Relaxed structures from a DFT study of these cases:
- a 2-atom Ta cluster on bare α-Al2O3(0001)
- a single Ta adatom on bare α-Al2O3(0001)
- a 3-atom Ta cluster on bare α-Al2O3(0001)
- a 4-atom Ta cluster on bare α-Al2O3(0001)
- a 5-atom Ta cluster on bare α-Al2O3(0001)
- a 6-atom Ta cluster on bare α-Al2O3(0001)

They can include metastable forms and reference structures, such as a clean host or a free molecule. Learned potentials proposed many of the starting structures, and made any amorphous part.

A slab (Al56O84Ta, net moment 1 μB), relaxed in r2SCAN+rVV10 with the first 35 atoms held:
141
Lattice="12.5758 0 0 -6.2879 10.891 0 0 0 25.3" pbc="T T F"
Al 0.001 0 2
Al 8.085 1.556 2
Al 3.594 3.112 2
Al -0.897 4.668 2
Al 7.187 6.224 2
Al 2.696 7.78 2
Al -1.796 9.336 2
O 11.002 0.59 2.137
O 1.299 1.069 2.137
O 3.871 1.453 2.137
O 6.511 2.146 2.137
O 9.383 2.625 2.137
O -0.621 3.009 2.137
O 2.019 3.702 2.137
O 4.892 4.181 2.137
O 7.464 4.565 2.137
O -2.472 5.258 2.137
O 0.401 5.737 2.137
O 2.972 6.121 2.137
O 5.612 6.814 2.137
O -4.091 7.293 2.137
O -1.519 7.677 2.137
O 1.121 8.369 2.137
O 3.994 8.848 2.137
O 6.565 9.233 2.137
O -3.37 9.925 2.137
O -0.498 10.404 2.137
O 2.074 10.789 2.137
Al 5.39 1.038 3.002
Al 0.899 2.593 3.002
Al 8.984 4.149 3.002
Al 4.492 5.705 3.002
Al 0.001 7.261 3.002
Al -4.49 8.817 3.002
Al 3.594 10.373 3.002
Al 2.688 0.521 3.272
Al 10.781 2.077 3.284
Al 6.295 3.637 3.285
Al 1.795 5.189 3.288
Al -2.698 6.736 3.285
Al 5.392 8.296 3.287
Al 0.905 9.851 3.285
O 4.295 0.054 4.281
O 6.796 0.562 4.296
O 9.596 0.93 4.278
O -0.218 1.625 4.26
O 2.317 2.123 4.276
O 5.104 2.492 4.275
O 7.859 3.158 4.298
O 10.376 3.675 4.279
O 0.613 4.053 4.286
O 3.377 4.744 4.276
O 5.893 5.23 4.285
O 8.691 5.59 4.276
O -1.11 6.296 4.292
O 1.4 6.795 4.292
O 4.204 7.159 4.29
O 6.968 7.836 4.284
O -3.096 8.323 4.267
O -0.287 8.738 4.306
O 2.479 9.396 4.286
O 4.99 9.892 4.272
O -4.774 10.263 4.262
Al 12.571 0 5.139
Al 8.116 1.546 5.2
Al 3.593 3.149 5.165
Al -0.912 4.673 5.192
Al 7.192 6.213 5.193
Al 2.701 7.784 5.193
Al -1.83 9.3 5.156
Al 5.409 1.049 5.495
Al 0.882 2.623 5.601
Al 8.981 4.152 5.599
Al 4.5 5.724 5.601
Al 0.012 7.26 5.607
Al -4.516 8.787 5.61
Al 3.602 10.365 5.597
O 1.107 0.963 6.373
O -0.632 3.236 6.449
O -3.166 9.813 6.405
O 8.384 0.103 6.485
O 11.18 0.484 6.458
O 3.921 1.635 6.455
O 6.626 2 6.54
O 9.188 2.524 6.489
O 2.223 3.571 6.477
O 4.704 4.095 6.471
O 7.47 4.766 6.49
O -2.302 5.153 6.489
O 0.227 5.639 6.501
O 2.984 6.324 6.502
O 5.796 6.713 6.498
O 8.305 7.172 6.457
O -1.499 7.921 6.48
O 1.294 8.271 6.507
O 3.819 8.754 6.496
O 6.572 9.463 6.46
O -0.705 10.452 6.642
Al 2.658 0.51 7.197
Al 10.821 2.082 7.482
Al 6.287 3.66 7.513
Al 1.788 5.15 7.523
Al -2.71 6.75 7.5
Al 5.439 8.315 7.513
Al 0.939 9.852 7.552
Al 0.004 0.025 7.709
Al 8.127 1.551 7.81
Al 3.582 3.116 7.759
Al -0.862 4.639 7.788
Al 7.204 6.275 7.791
Al 2.717 7.766 7.775
Al -1.845 9.311 7.793
Al 5.445 1.013 8.163
O -0.34 1.548 8.548
O 2.426 1.909 8.532
O -4.677 10.465 8.482
O 4.029 0.042 8.641
O 6.993 0.446 8.637
O 9.649 1.132 8.639
O 5.098 2.653 8.569
O 7.696 3.089 8.628
O -2.012 3.554 8.635
O 0.65 4.161 8.637
O 6.074 5.136 8.642
O 8.711 5.812 8.647
O -1.286 6.189 8.626
O 1.58 6.663 8.646
O 4.238 7.367 8.647
O 6.847 7.81 8.637
O -2.98 8.241 8.6
O -0.298 8.92 8.643
O 5.214 9.809 8.634
O 3.204 4.615 8.656
O 2.332 9.291 8.66
Al 8.994 4.156 8.778
Al 4.494 5.705 8.796
Al 0.005 7.261 8.796
Al 3.63 10.367 8.812
Al 0.885 2.546 9.283
Al -4.479 8.829 9.303
Ta 2.531 0.473 10.123

A slab (Al56O84Ta, net moment 1 μB), relaxed in PBEsol with the first 35 atoms held:
141
Lattice="12.5758 0 0 -6.2879 10.891 0 0 0 25.3" pbc="T T F"
Al 0.001 0 2
Al 8.085 1.556 2
Al 3.594 3.112 2
Al -0.897 4.668 2
Al 7.187 6.224 2
Al 2.696 7.78 2
Al -1.796 9.336 2
O 11.002 0.59 2.137
O 1.299 1.069 2.137
O 3.871 1.453 2.137
O 6.511 2.146 2.137
O 9.383 2.625 2.137
O -0.621 3.009 2.137
O 2.019 3.702 2.137
O 4.892 4.181 2.137
O 7.464 4.565 2.137
O -2.472 5.258 2.137
O 0.401 5.737 2.137
O 2.972 6.121 2.137
O 5.612 6.814 2.137
O -4.091 7.293 2.137
O -1.519 7.677 2.137
O 1.121 8.369 2.137
O 3.994 8.848 2.137
O 6.565 9.233 2.137
O -3.37 9.925 2.137
O -0.498 10.404 2.137
O 2.074 10.789 2.137
Al 5.39 1.038 3.002
Al 0.899 2.593 3.002
Al 8.984 4.149 3.002
Al 4.492 5.705 3.002
Al 0.001 7.261 3.002
Al -4.49 8.817 3.002
Al 3.594 10.373 3.002
Al 2.688 0.521 3.284
Al 10.781 2.078 3.295
Al 6.295 3.637 3.296
Al 1.795 5.189 3.299
Al -2.698 6.735 3.297
Al 5.392 8.295 3.298
Al 0.905 9.85 3.296
O 4.295 0.054 4.288
O 6.797 0.559 4.305
O 9.597 0.931 4.288
O -0.221 1.627 4.267
O 2.317 2.122 4.284
O 5.106 2.494 4.282
O 7.857 3.159 4.308
O 10.375 3.674 4.288
O 0.614 4.055 4.296
O 3.377 4.748 4.285
O 5.893 5.228 4.295
O 8.693 5.59 4.285
O -1.111 6.297 4.304
O 1.399 6.792 4.303
O 4.206 7.16 4.3
O 6.967 7.837 4.294
O -3.096 8.321 4.278
O -0.283 8.737 4.317
O 2.477 9.397 4.297
O 4.988 9.889 4.28
O -4.771 10.262 4.271
Al 12.569 0 5.148
Al 8.116 1.546 5.215
Al 3.594 3.15 5.175
Al -0.914 4.671 5.21
Al 7.194 6.214 5.208
Al 2.701 7.783 5.208
Al -1.827 9.3 5.17
Al 5.41 1.047 5.504
Al 0.881 2.626 5.614
Al 8.982 4.152 5.612
Al 4.501 5.725 5.614
Al 0.011 7.257 5.622
Al -4.516 8.787 5.625
Al 3.6 10.365 5.61
O 1.101 0.964 6.38
O -3.162 9.813 6.422
O 8.382 0.101 6.506
O 11.176 0.485 6.478
O 3.926 1.637 6.467
O 9.188 2.525 6.511
O -0.634 3.236 6.466
O 2.226 3.569 6.493
O 4.707 4.098 6.491
O 7.474 4.765 6.513
O -2.306 5.151 6.515
O 0.229 5.638 6.526
O 2.986 6.321 6.524
O 5.795 6.714 6.52
O 8.307 7.172 6.475
O -1.498 7.919 6.505
O 1.29 8.268 6.53
O 3.819 8.756 6.519
O 6.57 9.464 6.476
O 6.623 1.998 6.56
O -0.709 10.453 6.665
Al 2.654 0.516 7.197
Al 10.824 2.081 7.511
Al 6.288 3.662 7.541
Al -2.71 6.752 7.532
Al 5.444 8.317 7.542
Al 1.788 5.141 7.557
Al 0.936 9.851 7.581
Al 0.006 0.027 7.731
Al 8.127 1.549 7.838
Al 3.583 3.114 7.781
Al -0.855 4.631 7.822
Al 7.206 6.28 7.82
Al 2.716 7.764 7.802
Al -1.852 9.312 7.824
Al 5.452 1.023 8.17
O 2.43 1.891 8.541
O -4.663 10.463 8.492
O -0.341 1.546 8.578
O 5.099 2.66 8.603
O -2.982 8.241 8.641
O 4.03 0.056 8.689
O 6.994 0.443 8.673
O 9.651 1.139 8.674
O 7.686 3.084 8.662
O -2.004 3.544 8.672
O 0.658 4.148 8.674
O 3.198 4.606 8.692
O 6.083 5.133 8.676
O 8.713 5.823 8.686
O -1.293 6.181 8.662
O 1.589 6.653 8.682
O 4.241 7.379 8.682
O 6.844 7.812 8.671
O -0.301 8.931 8.678
O 2.322 9.285 8.697
O 5.228 9.806 8.67
Al 8.994 4.157 8.75
Al 4.494 5.706 8.78
Al 0.006 7.261 8.78
Al 3.632 10.363 8.799
Al 0.895 2.525 9.347
Al -4.484 8.828 9.375
Ta 2.537 0.452 10.111

A slab (Al56O84Ta, net moment 1 μB), relaxed in rev-vdW-DF2 with the first 35 atoms held:
141
Lattice="12.5758 0 0 -6.2879 10.891 0 0 0 25.3" pbc="T T F"
Al 0.001 0 2
Al 8.085 1.556 2
Al 3.594 3.112 2
Al -0.897 4.668 2
Al 7.187 6.224 2
Al 2.696 7.78 2
Al -1.796 9.336 2
O 11.002 0.59 2.137
O 1.299 1.069 2.137
O 3.871 1.453 2.137
O 6.511 2.146 2.137
O 9.383 2.625 2.137
O -0.621 3.009 2.137
O 2.019 3.702 2.137
O 4.892 4.181 2.137
O 7.464 4.565 2.137
O -2.472 5.258 2.137
O 0.401 5.737 2.137
O 2.972 6.121 2.137
O 5.612 6.814 2.137
O -4.091 7.293 2.137
O -1.519 7.677 2.137
O 1.121 8.369 2.137
O 3.994 8.848 2.137
O 6.565 9.233 2.137
O -3.37 9.925 2.137
O -0.498 10.404 2.137
O 2.074 10.789 2.137
Al 5.39 1.038 3.002
Al 0.899 2.593 3.002
Al 8.984 4.149 3.002
Al 4.492 5.705 3.002
Al 0.001 7.261 3.002
Al -4.49 8.817 3.002
Al 3.594 10.373 3.002
Al 2.689 0.521 3.292
Al 10.78 2.078 3.303
Al 6.295 3.637 3.304
Al 1.795 5.19 3.307
Al -2.698 6.735 3.304
Al 5.391 8.295 3.306
Al 0.905 9.851 3.304
O 4.293 0.054 4.301
O 6.797 0.558 4.316
O 9.598 0.931 4.296
O -0.221 1.627 4.277
O 2.318 2.121 4.294
O 5.107 2.493 4.293
O 7.857 3.159 4.318
O 10.377 3.674 4.298
O 0.614 4.056 4.306
O 3.375 4.746 4.295
O 5.893 5.226 4.304
O 8.693 5.592 4.296
O -1.112 6.298 4.312
O 1.4 6.793 4.312
O 4.206 7.161 4.309
O 6.966 7.837 4.303
O -3.096 8.321 4.287
O -0.284 8.74 4.328
O 2.477 9.397 4.307
O 4.99 9.889 4.291
O -4.771 10.264 4.282
Al 12.569 0.001 5.161
Al 8.118 1.546 5.224
Al 3.595 3.149 5.187
Al -0.912 4.674 5.22
Al 7.192 6.213 5.218
Al 2.7 7.783 5.218
Al -1.829 9.3 5.181
Al 5.411 1.048 5.527
Al 0.88 2.626 5.627
Al 8.983 4.153 5.633
Al 4.498 5.724 5.634
Al 0.012 7.259 5.642
Al -4.517 8.787 5.639
Al 3.602 10.363 5.629
O 1.103 0.965 6.402
O -3.164 9.815 6.443
O 8.381 0.101 6.522
O 11.179 0.487 6.494
O 3.92 1.636 6.487
O 9.193 2.522 6.527
O -0.634 3.235 6.486
O 2.222 3.572 6.514
O 4.708 4.093 6.506
O 7.468 4.766 6.527
O -2.301 5.157 6.53
O 0.229 5.637 6.542
O 2.979 6.321 6.54
O 5.795 6.715 6.535
O 8.309 7.172 6.496
O -1.502 7.92 6.521
O 1.293 8.274 6.546
O 3.823 8.751 6.535
O 6.571 9.462 6.498
O 6.628 2.004 6.579
O -0.704 10.451 6.689
Al 2.653 0.514 7.225
Al 10.824 2.081 7.528
Al -2.71 6.752 7.549
Al 6.288 3.664 7.554
Al 1.786 5.146 7.571
Al 5.441 8.313 7.558
Al 0.941 9.85 7.595
Al 0.004 0.026 7.753
Al 3.58 3.115 7.802
Al -0.859 4.637 7.84
Al 7.204 6.276 7.838
Al 2.717 7.763 7.822
Al -1.849 9.307 7.843
Al 8.133 1.552 7.854
Al 5.456 1.02 8.232
O -4.667 10.461 8.529
O -0.338 1.547 8.606
O 2.425 1.895 8.579
O 5.097 2.661 8.631
O 4.035 0.051 8.718
O 7.005 0.443 8.703
O 9.652 1.137 8.704
O 7.692 3.086 8.69
O -2.008 3.55 8.701
O 0.653 4.156 8.699
O 3.2 4.609 8.721
O 6.079 5.134 8.704
O 8.711 5.817 8.712
O -1.29 6.186 8.693
O 1.584 6.659 8.712
O 4.238 7.37 8.712
O 6.841 7.807 8.696
O -2.985 8.244 8.668
O -0.3 8.926 8.71
O 2.329 9.286 8.724
O 5.222 9.807 8.699
Al 8.993 4.155 8.865
Al 4.494 5.703 8.882
Al 0.005 7.262 8.885
Al 3.632 10.365 8.895
Al 0.887 2.537 9.381
Al -4.49 8.819 9.412
Ta 2.54 0.45 10.163

A slab (Al56O84Ta2), relaxed in r2SCAN+rVV10 with the first 35 atoms held:
142
Lattice="12.5758 0 0 -6.2879 10.891 0 0 0 25.3" pbc="T T F"
Al 0.001 0 2
Al 8.085 1.556 2
Al 3.594 3.112 2
Al -0.897 4.668 2
Al 7.187 6.224 2
Al 2.696 7.78 2
Al -1.796 9.336 2
O 11.002 0.59 2.137
O 1.299 1.069 2.137
O 3.871 1.453 2.137
O 6.511 2.146 2.137
O 9.383 2.625 2.137
O -0.621 3.009 2.137
O 2.019 3.702 2.137
O 4.892 4.181 2.137
O 7.464 4.565 2.137
O -2.472 5.258 2.137
O 0.401 5.737 2.137
O 2.972 6.121 2.137
O 5.612 6.814 2.137
O -4.091 7.293 2.137
O -1.519 7.677 2.137
O 1.121 8.369 2.137
O 3.994 8.848 2.137
O 6.565 9.233 2.137
O -3.37 9.925 2.137
O -0.498 10.404 2.137
O 2.074 10.789 2.137
Al 5.39 1.038 3.002
Al 0.899 2.593 3.002
Al 8.984 4.149 3.002
Al 4.492 5.705 3.002
Al 0.001 7.261 3.002
Al -4.49 8.817 3.002
Al 3.594 10.373 3.002
Al 2.691 0.52 3.284
Al 10.784 2.074 3.283
Al 6.289 3.636 3.286
Al 1.797 5.182 3.278
Al -2.696 6.74 3.287
Al 5.394 8.3 3.282
Al 0.897 9.852 3.273
O 4.277 0.059 4.284
O 6.786 0.573 4.283
O 9.606 0.939 4.268
O -0.203 1.621 4.276
O 2.315 2.115 4.288
O 5.102 2.486 4.284
O 7.854 3.168 4.302
O 10.377 3.672 4.288
O 0.612 4.041 4.279
O 3.378 4.732 4.277
O 5.894 5.232 4.289
O 8.688 5.599 4.293
O -1.118 6.285 4.292
O 1.392 6.778 4.254
O 4.211 7.153 4.261
O 6.972 7.842 4.287
O -3.096 8.332 4.283
O -0.3 8.72 4.283
O 2.482 9.403 4.258
O 5.001 9.898 4.28
O -4.775 10.267 4.284
Al 2.696 7.772 5.087
Al 0.01 0.008 5.187
Al 8.112 1.552 5.17
Al 3.597 3.13 5.187
Al -0.895 4.655 5.185
Al 7.179 6.231 5.194
Al -1.822 9.322 5.181
Al 5.377 1.049 5.528
Al 0.901 2.584 5.589
Al 8.974 4.158 5.602
Al 4.497 5.704 5.617
Al -0.02 7.242 5.601
Al -4.501 8.817 5.595
Al 3.63 10.381 5.601
O 8.367 0.134 6.396
O 2.952 6.342 6.431
O 1.297 8.266 6.39
O 3.818 8.725 6.431
O 11.204 0.494 6.452
O 1.126 0.972 6.484
O 3.92 1.633 6.519
O 9.177 2.529 6.483
O -0.606 3.216 6.487
O 2.202 3.58 6.471
O 4.705 4.071 6.455
O 7.455 4.777 6.5
O -2.297 5.155 6.491
O 0.23 5.632 6.471
O 5.766 6.726 6.498
O 8.292 7.209 6.509
O -1.501 7.91 6.501
O 6.57 9.439 6.49
O -3.194 9.8 6.482
O -0.676 10.33 6.483
O 6.608 1.97 6.594
Al 0.928 9.873 7.253
Al 1.818 5.174 7.436
Al 2.691 0.506 7.504
Al 10.784 2.053 7.497
Al 6.261 3.672 7.536
Al -2.684 6.742 7.507
Al 5.364 8.327 7.493
Al 2.686 7.794 7.581
Al 8.137 1.532 7.797
Al 3.603 3.151 7.787
Al -0.886 4.688 7.768
Al 7.146 6.233 7.785
Al -1.772 9.308 7.79
Al 6.254 10.884 7.777
Al 5.423 1.074 8.333
O 2.293 9.39 8.402
O 6.985 0.369 8.629
O 9.645 1.075 8.595
O -0.387 1.53 8.639
O 2.477 2.015 8.619
O 5.111 2.719 8.642
O 7.694 3.072 8.637
O -2.015 3.566 8.623
O 0.644 4.275 8.625
O 3.212 4.698 8.578
O 6.009 5.157 8.643
O 8.69 5.814 8.637
O -1.273 6.213 8.632
O 1.57 6.723 8.602
O 5.101 9.786 8.604
O -4.778 10.466 8.631
O -2.146 10.858 8.59
O 4.03 7.361 8.741
O 6.74 7.76 8.652
O -2.909 8.232 8.662
O -0.175 8.876 8.669
Al 0.906 2.607 8.776
Al 8.984 4.154 8.791
Al -4.504 8.805 8.766
Al 4.478 5.688 9.239
Al -0.031 7.191 9.297
Al 3.607 10.369 9.284
Ta 1.274 9.393 10.218
Ta 2.452 7.272 10.425

A slab (Al56O84Ta2, net moment 2 μB), relaxed in r2SCAN+rVV10 with the first 35 atoms held:
142
Lattice="12.5758 0 0 -6.2879 10.891 0 0 0 25.3" pbc="T T F"
Al 0.001 0 2
Al 8.085 1.556 2
Al 3.594 3.112 2
Al -0.897 4.668 2
Al 7.187 6.224 2
Al 2.696 7.78 2
Al -1.796 9.336 2
O 11.002 0.59 2.137
O 1.299 1.069 2.137
O 3.871 1.453 2.137
O 6.511 2.146 2.137
O 9.383 2.625 2.137
O -0.621 3.009 2.137
O 2.019 3.702 2.137
O 4.892 4.181 2.137
O 7.464 4.565 2.137
O -2.472 5.258 2.137
O 0.401 5.737 2.137
O 2.972 6.121 2.137
O 5.612 6.814 2.137
O -4.091 7.293 2.137
O -1.519 7.677 2.137
O 1.121 8.369 2.137
O 3.994 8.848 2.137
O 6.565 9.233 2.137
O -3.37 9.925 2.137
O -0.498 10.404 2.137
O 2.074 10.789 2.137
Al 5.39 1.038 3.002
Al 0.899 2.593 3.002
Al 8.984 4.149 3.002
Al 4.492 5.705 3.002
Al 0.001 7.261 3.002
Al -4.49 8.817 3.002
Al 3.594 10.373 3.002
Al 2.692 0.521 3.286
Al 10.784 2.074 3.285
Al 6.288 3.636 3.288
Al 1.797 5.182 3.28
Al -2.696 6.74 3.289
Al 5.394 8.3 3.283
Al 0.897 9.852 3.275
O 4.277 0.059 4.285
O 6.787 0.572 4.283
O 9.606 0.939 4.268
O -0.203 1.621 4.276
O 2.315 2.115 4.289
O 5.102 2.486 4.284
O 7.854 3.168 4.303
O 10.378 3.672 4.288
O 0.612 4.041 4.28
O 3.378 4.732 4.277
O 5.894 5.232 4.289
O 8.689 5.599 4.294
O -1.118 6.285 4.293
O 1.392 6.778 4.255
O 4.211 7.154 4.261
O 6.972 7.842 4.288
O -3.096 8.332 4.284
O -0.301 8.72 4.283
O 2.482 9.403 4.259
O 5.002 9.898 4.281
O -4.775 10.267 4.284
Al 2.696 7.772 5.085
Al 0.01 0.008 5.187
Al 8.113 1.551 5.171
Al 3.598 3.13 5.188
Al -0.896 4.655 5.185
Al 7.179 6.231 5.195
Al -1.822 9.322 5.181
Al 5.378 1.048 5.529
Al 0.901 2.584 5.591
Al 8.974 4.158 5.604
Al 4.497 5.704 5.62
Al -0.02 7.241 5.602
Al -4.501 8.817 5.596
Al 3.631 10.381 5.602
O 8.368 0.133 6.397
O 2.952 6.341 6.43
O 1.296 8.267 6.389
O 3.818 8.725 6.432
O 11.204 0.494 6.452
O 1.126 0.972 6.485
O 3.922 1.632 6.522
O 9.177 2.529 6.485
O -0.606 3.216 6.489
O 2.203 3.58 6.473
O 4.705 4.071 6.457
O 7.454 4.777 6.501
O -2.298 5.155 6.492
O 0.229 5.631 6.472
O 5.765 6.726 6.5
O 8.292 7.21 6.51
O -1.501 7.91 6.503
O 6.571 9.44 6.491
O -3.194 9.801 6.483
O -0.676 10.33 6.485
O 6.607 1.971 6.595
Al 0.928 9.874 7.256
Al 1.818 5.173 7.437
Al 2.691 0.506 7.505
Al 10.783 2.052 7.499
Al 6.261 3.674 7.538
Al -2.685 6.742 7.508
Al 5.364 8.327 7.493
Al 2.685 7.794 7.576
Al 8.136 1.532 7.799
Al 3.603 3.153 7.79
Al -0.886 4.688 7.769
Al 7.145 6.233 7.787
Al -1.772 9.308 7.792
Al 6.254 10.884 7.778
Al 5.421 1.075 8.329
O 2.29 9.383 8.406
O 6.983 0.37 8.629
O 9.644 1.072 8.597
O -0.387 1.53 8.64
O 2.477 2.016 8.621
O 5.111 2.72 8.644
O 7.695 3.073 8.639
O -2.015 3.566 8.625
O 0.645 4.275 8.627
O 3.213 4.699 8.582
O 6.009 5.157 8.646
O 8.69 5.814 8.639
O -1.273 6.213 8.633
O 1.566 6.724 8.597
O 5.1 9.785 8.604
O -4.778 10.466 8.632
O -2.147 10.858 8.592
O 4.025 7.359 8.743
O 6.739 7.76 8.653
O -2.91 8.232 8.663
O -0.177 8.879 8.676
Al 0.905 2.606 8.779
Al 8.985 4.154 8.795
Al -4.505 8.805 8.767
Al 4.48 5.685 9.251
Al -0.034 7.193 9.301
Al 3.606 10.365 9.285
Ta 1.274 9.39 10.227
Ta 2.458 7.272 10.409

A slab (Al56O84Ta2), relaxed in r2SCAN+rVV10 with the first 35 atoms held:
142
Lattice="12.5758 0 0 -6.2879 10.891 0 0 0 25.3" pbc="T T F"
Al 0.001 0 2
Al 8.085 1.556 2
Al 3.594 3.112 2
Al -0.897 4.668 2
Al 7.187 6.224 2
Al 2.696 7.78 2
Al -1.796 9.336 2
O 11.002 0.59 2.137
O 1.299 1.069 2.137
O 3.871 1.453 2.137
O 6.511 2.146 2.137
O 9.383 2.625 2.137
O -0.621 3.009 2.137
O 2.019 3.702 2.137
O 4.892 4.181 2.137
O 7.464 4.565 2.137
O -2.472 5.258 2.137
O 0.401 5.737 2.137
O 2.972 6.121 2.137
O 5.612 6.814 2.137
O -4.091 7.293 2.137
O -1.519 7.677 2.137
O 1.121 8.369 2.137
O 3.994 8.848 2.137
O 6.565 9.233 2.137
O -3.37 9.925 2.137
O -0.498 10.404 2.137
O 2.074 10.789 2.137
Al 5.39 1.038 3.002
Al 0.899 2.593 3.002
Al 8.984 4.149 3.002
Al 4.492 5.705 3.002
Al 0.001 7.261 3.002
Al -4.49 8.817 3.002
Al 3.594 10.373 3.002
Al 2.694 0.51 3.274
Al 10.78 2.076 3.286
Al 6.297 3.627 3.277
Al 1.791 5.187 3.284
Al -2.694 6.741 3.287
Al 5.397 8.302 3.288
Al 0.896 9.86 3.281
O 4.288 0.055 4.268
O 6.794 0.566 4.289
O 9.59 0.936 4.287
O -0.225 1.619 4.268
O 2.293 2.114 4.254
O 5.11 2.504 4.265
O 7.871 3.176 4.277
O 10.382 3.676 4.278
O 0.613 4.049 4.282
O 3.386 4.737 4.279
O 5.893 5.235 4.289
O 8.701 5.598 4.274
O -1.094 6.283 4.287
O 1.437 6.778 4.316
O 4.185 7.151 4.311
O 6.959 7.827 4.292
O -3.088 8.328 4.275
O -0.268 8.704 4.285
O 2.471 9.416 4.28
O 4.982 9.889 4.278
O -4.784 10.254 4.267
Al 3.58 3.098 5.095
Al 8.092 1.572 5.189
Al -0.905 4.663 5.192
Al 7.214 6.211 5.2
Al 2.692 7.849 5.179
Al -1.787 9.318 5.163
Al 6.277 10.881 5.163
Al 4.512 5.702 5.53
Al 5.425 1.022 5.601
Al 0.866 2.601 5.603
Al 8.999 4.15 5.593
Al 0.01 7.242 5.604
Al -4.511 8.795 5.611
Al 3.59 10.391 5.606
O 1.099 0.944 6.383
O 3.879 1.66 6.38
O 2.214 3.594 6.439
O -3.175 9.81 6.419
O 8.353 0.106 6.493
O 11.167 0.482 6.478
O 6.684 2.055 6.477
O 9.193 2.534 6.492
O -0.635 3.233 6.455
O 4.717 4.101 6.503
O 7.488 4.772 6.471
O -2.294 5.152 6.488
O 0.239 5.628 6.504
O 5.75 6.687 6.53
O 8.29 7.174 6.465
O -1.499 7.879 6.48
O 1.325 8.213 6.506
O 3.794 8.744 6.481
O 6.564 9.456 6.477
O -0.691 10.294 6.485
O 3.117 6.173 6.7
Al 2.665 0.485 7.231
Al 10.798 2.079 7.496
Al 6.329 3.651 7.462
Al 1.748 5.11 7.546
Al -2.701 6.757 7.494
Al 5.423 8.34 7.547
Al 0.878 9.879 7.513
Al 3.575 3.044 7.595
Al 0.018 0.037 7.76
Al 8.057 1.554 7.778
Al -0.884 4.634 7.787
Al 7.198 6.271 7.818
Al 2.706 7.793 7.823
Al -1.812 9.35 7.754
Al 4.439 5.721 8.235
O 2.395 1.924 8.39
O 4.072 0.057 8.619
O 6.916 0.467 8.638
O 9.59 1.15 8.636
O -0.361 1.57 8.574
O 5.066 2.656 8.621
O 7.662 3.087 8.644
O -2.03 3.557 8.643
O 0.637 4.164 8.638
O 6.025 5.12 8.57
O 8.71 5.809 8.649
O -1.288 6.184 8.631
O 4.24 7.381 8.645
O 6.854 7.824 8.634
O -2.947 8.264 8.586
O -0.292 8.922 8.637
O 5.181 9.829 8.645
O -4.704 10.504 8.595
O 1.582 6.638 8.662
O 2.291 9.326 8.651
Al 8.975 4.148 8.79
O 3.291 4.458 8.765
Al 0.003 7.257 8.788
Al 3.598 10.392 8.822
Al -4.454 8.861 9.207
Al 5.436 1.022 9.31
Al 0.895 2.555 9.293
Ta 2.865 0.932 10.181
Ta 4.074 3.07 10.432
